Relaxed crystal structures

Ta2N3 (Ia-3), relaxed in r2SCAN:
{"group": "Ia-3", "cell": {"a": 9.758}, "sites": [["Ta", "8b", 0.25, 0.25, 0.25], ["Ta", "24d", 0.4613, 0, 0.25], ["N", "48e", 0.3963, 0.1544, 0.3797]]}

Ta2N3 (Cmcm), relaxed in r2SCAN:
{"group": "Cmcm", "cell": {"a": 4.177, "b": 9.567, "c": 12.186}, "sites": [["Ta", "4a", 0, 0, 0], ["Ta", "8f", 0, 0.3065, 0.0894], ["Ta", "4c", 0, 0.9584, 0.25], ["N", "4b", 0, 0.5, 0], ["N", "8f", 0, 0.1063, 0.1445], ["N", "8f", 0, 0.8075, 0.0876], ["N", "4c", 0, 0.3887, 0.25]]}

Ta2N3 (C2/m), no spin, relaxed in r2SCAN:
{"group": "C2/m", "cell": {"a": 9.762, "b": 4.148, "c": 12.193, "beta": 105.46}, "sites": [["Ta", "2a", 0, 0, 0], ["Ta", "2c", 0, 0, 0.5], ["Ta", "4i", 0.3162, 0, 0.0849], ["Ta", "4i", 0.3216, 0, 0.3508], ["Ta", "4i", 1.0069, 0, 0.246], ["N", "2b", 0, 0.5, 0], ["N", "2d", 0, 0.5, 0.5], ["N", "4i", 0.1642, 0, 0.1704], ["N", "4i", 0.1465, 0, 0.3998], ["N", "4i", 0.8306, 0, 0.0862], ["N", "4i", 0.8477, 0, 0.3436], ["N", "4i", 0.4655, 0, 0.2428]]}

Ta18N29 (Amm2), relaxed in r2SCAN:
{"group": "Amm2", "cell": {"a": 10.318, "b": 11.604, "c": 10.254}, "sites": [["Ta", "2a", 0, 0, 0.197], ["Ta", "4d", 0, 0.3266, 0.199], ["Ta", "2b", 0.5, 0, 0.8054], ["Ta", "4e", 0.5, 0.3319, 0.8056], ["Ta", "4c", 0.3102, 0, 0.1411], ["Ta", "8f", 0.3098, 0.3341, 0.1358], ["Ta", "4c", 0.1965, 0, 0.8728], ["Ta", "8f", 0.1901, 0.3325, 0.8691], ["N", "4d", 0, 0.3338, 0.7621], ["N", "2b", 0.5, 0, 0.239], ["N", "4e", 0.5, 0.3335, 0.239], ["N", "4c", 0.1318, 0, 0.051], ["N", "8f", 0.1315, 0.3349, 0.0494], ["N", "4c", 0.3696, 0, 0.9581], ["N", "8f", 0.3686, 0.3314, 0.9558], ["N", "4c", 0.1752, 0, 0.3125], ["N", "8f", 0.1682, 0.3374, 0.3118], ["N", "4c", 0.325, 0, 0.6962], ["N", "8f", 0.3222, 0.332, 0.6967]]}

Ta18N29 (Cm), no spin, relaxed in r2SCAN:
{"group": "Cm", "cell": {"a": 10.218, "b": 11.613, "c": 10.308, "beta": 89.86}, "sites": [["Ta", "2a", 0.197, 0, 0.25], ["Ta", "4b", 0.201, 0.333, 0.2478], ["Ta", "2a", 0.8063, 0, 0.7466], ["Ta", "4b", 0.8079, 0.3336, 0.7481], ["Ta", "2a", 0.1379, 0, 0.5584], ["Ta", "4b", 0.1394, 0.3324, 0.5582], ["Ta", "2a", 0.1373, 0, 0.9326], ["Ta", "4b", 0.1372, 0.3343, 0.9381], ["Ta", "2a", 0.8681, 0, 0.4372], ["Ta", "4b", 0.8713, 0.3343, 0.4384], ["Ta", "2a", 0.8736, 0, 0.0581], ["Ta", "4b", 0.868, 0.3278, 0.0583], ["N", "2a", 0.767, 0, 0.2463], ["N", "4b", 0.7689, 0.3374, 0.241], ["N", "2a", 0.2395, 0, 0.7483], ["N", "4b", 0.2411, 0.3326, 0.7487], ["N", "2a", 0.0548, 0, 0.1152], ["N", "4b", 0.0512, 0.3366, 0.1163], ["N", "2a", 0.0509, 0, 0.3792], ["N", "4b", 0.0523, 0.3326, 0.3788], ["N", "2a", 0.9572, 0, 0.8786], ["N", "4b", 0.9579, 0.3364, 0.8785], ["N", "2a", 0.9562, 0, 0.6161], ["N", "4b", 0.9572, 0.3331, 0.6161], ["N", "4b", 0.3173, 0.3332, 0.0712], ["N", "2a", 0.3125, 0, 0.4243], ["N", "4b", 0.3124, 0.3321, 0.422], ["N", "2a", 0.6971, 0, 0.926], ["N", "4b", 0.6997, 0.335, 0.9293], ["N", "2a", 0.697, 0, 0.5714], ["N", "4b", 0.6966, 0.3338, 0.5722]]}

Ta8N13 (Pm), relaxed in r2SCAN:
{"group": "Pm", "cell": {"a": 10.225, "b": 7.74, "c": 10.306, "beta": 89.88}, "sites": [["Ta", "1a", 0.194, 0, 0.252], ["Ta", "1b", 0.2002, 0.5, 0.2493], ["Ta", "2c", 0.6988, 0.2492, 0.2501], ["Ta", "1a", 0.8043, 0, 0.7485], ["Ta", "1b", 0.8048, 0.5, 0.7497], ["Ta", "2c", 0.3054, 0.2495, 0.7505], ["Ta", "1a", 0.1369, 0, 0.5612], ["Ta", "1b", 0.1366, 0.5, 0.5598], ["Ta", "2c", 0.6353, 0.2507, 0.56], ["Ta", "1a", 0.1331, 0, 0.936], ["Ta", "1b", 0.1354, 0.5, 0.9393], ["Ta", "2c", 0.6358, 0.2484, 0.9408], ["Ta", "1a", 0.8672, 0, 0.441], ["Ta", "1b", 0.8689, 0.5, 0.4397], ["Ta", "2c", 0.3678, 0.2492, 0.4397], ["Ta", "1a", 0.8686, 0, 0.0609], ["Ta", "1b", 0.8684, 0.5, 0.0606], ["Ta", "2c", 0.3668, 0.2547, 0.0599], ["N", "1a", 0.7672, 0, 0.2502], ["N", "1b", 0.764, 0.5, 0.2495], ["N", "2c", 0.2661, 0.2445, 0.2437], ["N", "1a", 0.2369, 0, 0.7505], ["N", "1b", 0.2394, 0.5, 0.7524], ["N", "2c", 0.7385, 0.2501, 0.7499], ["N", "1a", 0.0517, 0, 0.1174], ["N", "1b", 0.0506, 0.5, 0.118], ["N", "2c", 0.5476, 0.2386, 0.1192], ["N", "1a", 0.049, 0, 0.3816], ["N", "1b", 0.0504, 0.5, 0.3801], ["N", "2c", 0.5488, 0.2499, 0.3815], ["N", "1a", 0.9546, 0, 0.8808], ["N", "1b", 0.9563, 0.5, 0.8805], ["N", "2c", 0.4549, 0.2431, 0.8815], ["N", "1a", 0.9549, 0, 0.6188], ["N", "1b", 0.9551, 0.5, 0.618], ["N", "2c", 0.4539, 0.251, 0.6186], ["N", "1b", 0.3187, 0.5, 0.0732], ["N", "2c", 0.81, 0.25, 0.074], ["N", "1a", 0.3093, 0, 0.4273], ["N", "1b", 0.3097, 0.5, 0.4234], ["N", "2c", 0.81, 0.2502, 0.4259], ["N", "1a", 0.6958, 0, 0.926], ["N", "1b", 0.6934, 0.5, 0.9267], ["N", "2c", 0.1968, 0.2472, 0.9319], ["N", "1a", 0.6937, 0, 0.5738], ["N", "1b", 0.694, 0.5, 0.5741], ["N", "2c", 0.1943, 0.2505, 0.5749]]}

Ta8N13 (Pmm2), no spin, relaxed in r2SCAN:
{"group": "Pmm2", "cell": {"a": 10.314, "b": 7.73, "c": 10.26}, "sites": [["Ta", "1a", 0, 0, 0.197], ["Ta", "1b", 0, 0.5, 0.1976], ["Ta", "2g", 0, 0.2564, 0.6958], ["Ta", "1c", 0.5, 0, 0.8015], ["Ta", "1d", 0.5, 0.5, 0.8031], ["Ta", "2h", 0.5, 0.2511, 0.3047], ["Ta", "2e", 0.3105, 0, 0.1374], ["Ta", "2f", 0.31, 0.5, 0.1345], ["Ta", "4i", 0.3096, 0.2496, 0.6334], ["Ta", "2e", 0.1965, 0, 0.8711], ["Ta", "2f", 0.1899, 0.5, 0.8673], ["Ta", "4i", 0.1897, 0.2498, 0.3665], ["N", "1b", 0, 0.5, 0.755], ["N", "2g", 0, 0.2498, 0.2646], ["N", "1c", 0.5, 0, 0.2382], ["N", "1d", 0.5, 0.5, 0.2362], ["N", "2h", 0.5, 0.2511, 0.7365], ["N", "2e", 0.1317, 0, 0.0486], ["N", "2f", 0.131, 0.5, 0.0471], ["N", "4i", 0.1315, 0.2452, 0.5475], ["N", "2e", 0.3699, 0, 0.9549], ["N", "2f", 0.3675, 0.5, 0.9524], ["N", "4i", 0.369, 0.2518, 0.4544], ["N", "2e", 0.177, 0, 0.3081], ["N", "2f", 0.1759, 0.5, 0.308], ["N", "4i", 0.1678, 0.2451, 0.8104], ["N", "2e", 0.3251, 0, 0.6937], ["N", "2f", 0.3206, 0.5, 0.6938], ["N", "4i", 0.324, 0.2505, 0.1938]]}

Ta8N13 (Pmm2), relaxed in r2SCAN:
{"group": "Pmm2", "cell": {"a": 10.313, "b": 7.731, "c": 10.26}, "sites": [["Ta", "1a", 0, 0, 0.197], ["Ta", "1b", 0, 0.5, 0.1976], ["Ta", "2g", 0, 0.2564, 0.6958], ["Ta", "1c", 0.5, 0, 0.8015], ["Ta", "1d", 0.5, 0.5, 0.8031], ["Ta", "2h", 0.5, 0.251, 0.3047], ["Ta", "2e", 0.3104, 0, 0.1374], ["Ta", "2f", 0.31, 0.5, 0.1345], ["Ta", "4i", 0.3096, 0.2496, 0.6334], ["Ta", "2e", 0.1965, 0, 0.871], ["Ta", "2f", 0.1899, 0.5, 0.8673], ["Ta", "4i", 0.1897, 0.2498, 0.3665], ["N", "1b", 0, 0.5, 0.755], ["N", "2g", 0, 0.2498, 0.2646], ["N", "1c", 0.5, 0, 0.2382], ["N", "1d", 0.5, 0.5, 0.2361], ["N", "2h", 0.5, 0.2511, 0.7365], ["N", "2e", 0.1317, 0, 0.0486], ["N", "2f", 0.131, 0.5, 0.0471], ["N", "4i", 0.1315, 0.2452, 0.5474], ["N", "2e", 0.3699, 0, 0.9549], ["N", "2f", 0.3675, 0.5, 0.9524], ["N", "4i", 0.369, 0.2519, 0.4544], ["N", "2e", 0.177, 0, 0.3081], ["N", "2f", 0.1759, 0.5, 0.308], ["N", "4i", 0.1678, 0.2451, 0.8104], ["N", "2e", 0.3251, 0, 0.6937], ["N", "2f", 0.3206, 0.5, 0.6938], ["N", "4i", 0.324, 0.2505, 0.1938]]}

Ta8N13 (C2/m), relaxed in r2SCAN:
{"group": "C2/m", "cell": {"a": 10.182, "b": 3.928, "c": 13.461, "beta": 92.33}, "sites": [["Ta", "4i", 0.8666, 0, 0.0428], ["Ta", "4i", 0.2057, 0, 0.1913], ["Ta", "4i", 0.8778, 0, 0.3263], ["Ta", "4i", 0.164, 0, 0.4288], ["N", "4i", 0.3126, 0, 0.0568], ["N", "4i", 0.0515, 0, 0.0922], ["N", "4i", 0.7741, 0, 0.1933], ["N", "4i", 0.0633, 0, 0.2957], ["N", "4i", 0.3316, 0, 0.3264], ["N", "4i", 0.7229, 0, 0.4333], ["N", "2c", 0, 0, 0.5]]}

Ta8N13 (C2/m), relaxed in r2SCAN:
{"group": "C2/m", "cell": {"a": 10.254, "b": 3.902, "c": 26.539, "beta": 85.95}, "sites": [["Ta", "4i", 0.8621, 0, 0.0233], ["Ta", "4i", 0.1798, 0, 0.097], ["Ta", "4i", 0.8354, 0, 0.1704], ["Ta", "4i", 0.0938, 0, 0.2176], ["Ta", "4i", 0.7505, 0, 0.2909], ["Ta", "4i", 0.0708, 0, 0.3668], ["Ta", "4i", 0.7954, 0, 0.4076], ["Ta", "4i", 0.132, 0, 0.483], ["N", "4i", 0.3035, 0, 0.0287], ["N", "4i", 0.0385, 0, 0.0461], ["N", "4i", 0.7445, 0, 0.0969], ["N", "4i", 0.0203, 0, 0.1479], ["N", "4i", 0.2784, 0, 0.1653], ["N", "4i", 0.6507, 0, 0.2229], ["N", "4i", 0.9089, 0, 0.2396], ["N", "4i", 0.1838, 0, 0.2922], ["N", "4i", 0.6266, 0, 0.3599], ["N", "4i", 0.8974, 0, 0.3395], ["N", "4i", 0.2443, 0, 0.4111], ["N", "4i", 0.9677, 0, 0.4402], ["N", "4i", 0.6793, 0, 0.4797]]}

Ta8N13 (Amm2), relaxed in r2SCAN:
{"group": "Amm2", "cell": {"a": 13.528, "b": 3.923, "c": 10.187}, "sites": [["Ta", "2a", 0, 0, 0], ["Ta", "2b", 0.5, 0, 0.0803], ["Ta", "4c", 0.1222, 0, 0.6863], ["Ta", "4c", 0.2685, 0, 0.0176], ["Ta", "4c", 0.3561, 0, 0.7458], ["N", "2a", 0, 0, 0.5419], ["N", "2a", 0, 0, 0.8089], ["N", "2b", 0.5, 0, 0.6463], ["N", "4c", 0.1225, 0, 0.1193], ["N", "4c", 0.2148, 0, 0.8368], ["N", "4c", 0.2556, 0, 0.5717], ["N", "4c", 0.3653, 0, 0.1918], ["N", "4c", 0.4012, 0, 0.9279]]}
